Relaxed point defects in Cu2CdSnSe2S2 (C2)

Each is one defect in a periodic cell, named by the atoms that it adds and removes. Nearby atoms may have rearranged, and its site needn't be the most stable one. Unless it was free, the lattice is the bulk crystal's, which may come from another functional.

One interstitial Li atom (Cd6Cu12LiS12Se12Sn6, charge -1), loosely relaxed in r2SCAN:
49
Lattice="3.6806 -8.5585 5.1123 3.6806 8.5585 5.1123 -5.1536 0 10.2182" pbc="T T T"
S 0.691 -1.4 2
Li 0.581 1.684 1.967
Cu 1.286 -0.054 3.778
Se -0.486 1.529 4.413
Cd 3.508 2.744 5.177
Se 1.658 -1.474 5.71
Se 1.502 4.339 5.721
Cu -0.237 -2.797 6.512
Cu -0.187 2.74 6.496
S 4.753 -4.407 7.021
S -1.949 -1.331 7.059
S 4.368 1.372 7.159
Sn 2.406 -0.011 7.678
Sn 2.412 5.757 7.661
Sn 2.155 -5.019 7.773
S 0.433 1.355 8.209
S -0.243 -4.053 8.37
Cu 4.945 -2.962 8.749
Cu -1.31 -0.013 8.791
Cu 5.03 2.772 8.871
Se 3.207 -1.437 9.641
Se -3.082 1.448 9.641
Se 3.297 4.356 9.626
Cd 1.13 -8.5 10.108
Cd 1.063 -2.932 10.214
Cd 1.3 2.727 10.19
Se -0.721 4.334 10.707
Se -1.003 -1.373 10.807
Se 5.418 1.538 10.929
Cu -2.778 -2.845 11.647
Cu 3.644 0.022 11.626
Cu -2.339 2.82 11.587
S 1.815 -4.361 12.227
S 1.858 1.339 12.252
Sn -0.196 -5.653 12.775
Sn -0.135 -0.001 12.764
Sn -0.133 5.749 12.759
S -2.175 -4.312 13.304
S 4.103 -1.463 13.287
S -2.133 1.336 13.306
Cu 2.398 -2.875 13.854
Cu 2.123 2.776 13.974
Se 0.649 -1.414 14.74
Se 0.364 4.321 14.829
Cd -1.363 -3.026 15.387
Se 2.666 1.467 15.932
Cu 0.916 -0.022 16.742
S 1.493 -1.529 18.344
Cd 2.119 -0.128 20.297

One interstitial Li atom (Cd6Cu12LiS12Se12Sn6, atomic moments summing to 0.7 μB), relaxed in r2SCAN:
49
Lattice="3.6806 -8.5585 5.1123 3.6806 8.5585 5.1123 -5.1536 0 10.2182" pbc="T T T"
S 0.616 -1.458 2.013
Cu 1.26 -0.029 3.707
Se -0.537 1.445 4.51
Cd 3.615 2.75 5.09
Se 1.536 4.299 5.639
Se 1.617 -1.411 5.693
Cu -0.177 -2.827 6.548
Cu -0.183 2.811 6.538
S 4.625 -4.234 7.075
S 4.362 1.388 7.12
S -1.894 -1.443 7.153
Li 2.394 -8.519 7.663
Sn 2.392 -5.374 7.659
Sn 2.392 0.034 7.663
Sn 2.395 5.582 7.661
S 0.419 1.385 8.21
S 0.159 -4.237 8.258
Cu 4.974 -2.82 8.783
Cu -1.292 -0.005 8.804
Cu 4.975 2.819 8.791
Se 3.163 -1.408 9.632
Se -3.015 1.522 9.612
Se 3.246 4.299 9.687
Cd -5.08 -0.012 10.099
Cd 1.047 -2.908 10.203
Cd 1.168 2.749 10.239
Cd 1.04 8.547 10.337
Se -1.021 -1.373 10.811
Se 5.326 1.44 10.809
Se -0.874 4.338 10.757
Cu 3.528 -0.026 11.62
Cu -2.612 2.848 11.617
Cu -2.772 -2.853 11.657
S 1.82 -4.295 12.222
S 1.822 1.358 12.265
Sn -0.182 -5.605 12.771
Sn -0.184 0.036 12.771
Sn -0.184 5.748 12.773
S -2.186 -4.297 13.325
S 4.175 -1.457 13.315
S -2.191 1.357 13.281
Cu 2.409 -2.841 13.885
Cu 2.252 2.838 13.935
Se 0.653 -1.37 14.732
Se 0.505 4.333 14.786
Cd -1.414 -2.907 15.346
Se 2.648 1.515 15.936
Cu 0.916 -0.008 16.738
S 1.527 -1.44 18.395

One interstitial Li atom (Cd12Cu24LiS24Se24Sn12, charge +1), relaxed in r2SCAN:
97
Lattice="1.1038 8.5585 10.2214 -1.1038 8.5585 -10.2214 -12.5148 5.7057 -0.0063" pbc="T T T"
Se -3.145 10.042 -9.596
S -6.653 9.963 -8.204
S -12.907 12.781 -8.181
Sn -2.475 11.467 -7.523
S -4.438 12.843 -7.096
Cu -6.125 11.415 -6.53
Cu -12.341 14.239 -6.524
Se -7.857 12.927 -5.696
Se -1.579 10.008 -5.644
Cd -9.929 11.395 -5.153
Cd -3.685 8.478 -5.079
Cd -3.694 14.257 -5.071
Cd -9.931 17.081 -5.136
Se -5.746 10.043 -4.536
Se -12.029 12.877 -4.505
Cu -7.491 8.55 -3.698
Cu -1.265 11.409 -3.659
Cu -7.52 14.284 -3.683
Cu -1.263 5.678 -3.639
S -2.979 7.077 -3.064
S -9.179 9.979 -3.13
S -2.976 12.807 -3.09
S -9.229 15.683 -3.11
Sn -11.145 8.61 -2.701
Sn -4.968 11.473 -2.558
Sn -11.219 14.356 -2.574
Sn -4.978 5.748 -2.546
S -0.633 4.222 -1.966
S -6.964 7.101 -2.018
S -0.709 9.952 -2.001
S -6.952 12.823 -2.029
Cu -2.422 2.851 -1.424
Cu -8.66 5.685 -1.437
Cu -2.429 8.566 -1.432
Cu -8.643 11.413 -1.444
Cu -2.417 14.251 -1.419
Cu -8.665 17.122 -1.437
Se -4.166 4.332 -0.57
Se -10.469 7.19 -0.627
Se -4.179 10.053 -0.582
Se -10.378 12.932 -0.611
Se -4.162 15.753 -0.581
Se -10.429 18.605 -0.604
Cd 0.001 5.87 -0.002
Cd -6.258 8.523 -0.01
Li -12.512 8.603 -0.003
Cd -6.249 14.228 -0.002
Cd -12.513 17.089 -0.009
Cd -6.26 19.927 -0.002
Cd -12.513 22.633 -0.007
Se -8.346 4.334 0.579
Se -2.135 7.224 0.605
Se -8.352 10.04 0.568
Se -2.085 12.895 0.598
Se -8.334 15.756 0.574
Cu -3.872 5.713 1.437
Cu -10.098 8.562 1.421
Cu -3.851 11.415 1.433
Cu -10.091 14.278 1.424
Cu -3.855 17.101 1.437
Cu -10.095 19.956 1.416
S -5.566 7.121 2.019
S -11.886 9.93 1.962
S -5.562 12.808 2.013
S -11.813 15.661 1.996
Sn -7.551 5.773 2.539
Sn -7.547 11.466 2.542
Sn -7.535 17.171 2.549
Sn -1.3 8.651 2.569
Sn -1.293 14.301 2.583
S -9.554 7.098 3.081
S -3.293 9.973 3.105
S -9.551 12.79 3.061
S -3.275 15.658 3.103
S -9.529 18.509 3.081
Cu -11.258 11.383 3.636
Cu -4.997 8.57 3.684
Cu -4.988 14.256 3.677
Cu -11.244 17.114 3.654
Se -0.489 7.176 4.502
Se -6.752 10.056 4.522
Se -6.746 15.741 4.521
Se -0.478 12.88 4.553
Cd -2.579 11.371 5.126
Cd -8.817 14.19 5.065
Se -10.929 15.711 5.638
Se -4.667 7.219 5.703
Se -10.93 10.027 5.663
Se -4.663 12.895 5.695
Cu -0.174 8.539 6.517
Cu -6.426 11.419 6.537
S -1.862 9.95 7.135
S -8.143 12.812 7.113
Sn -10.12 11.451 7.633
Sn -3.868 8.631 7.682
S 0.391 7.079 8.174
S -5.86 9.97 8.202
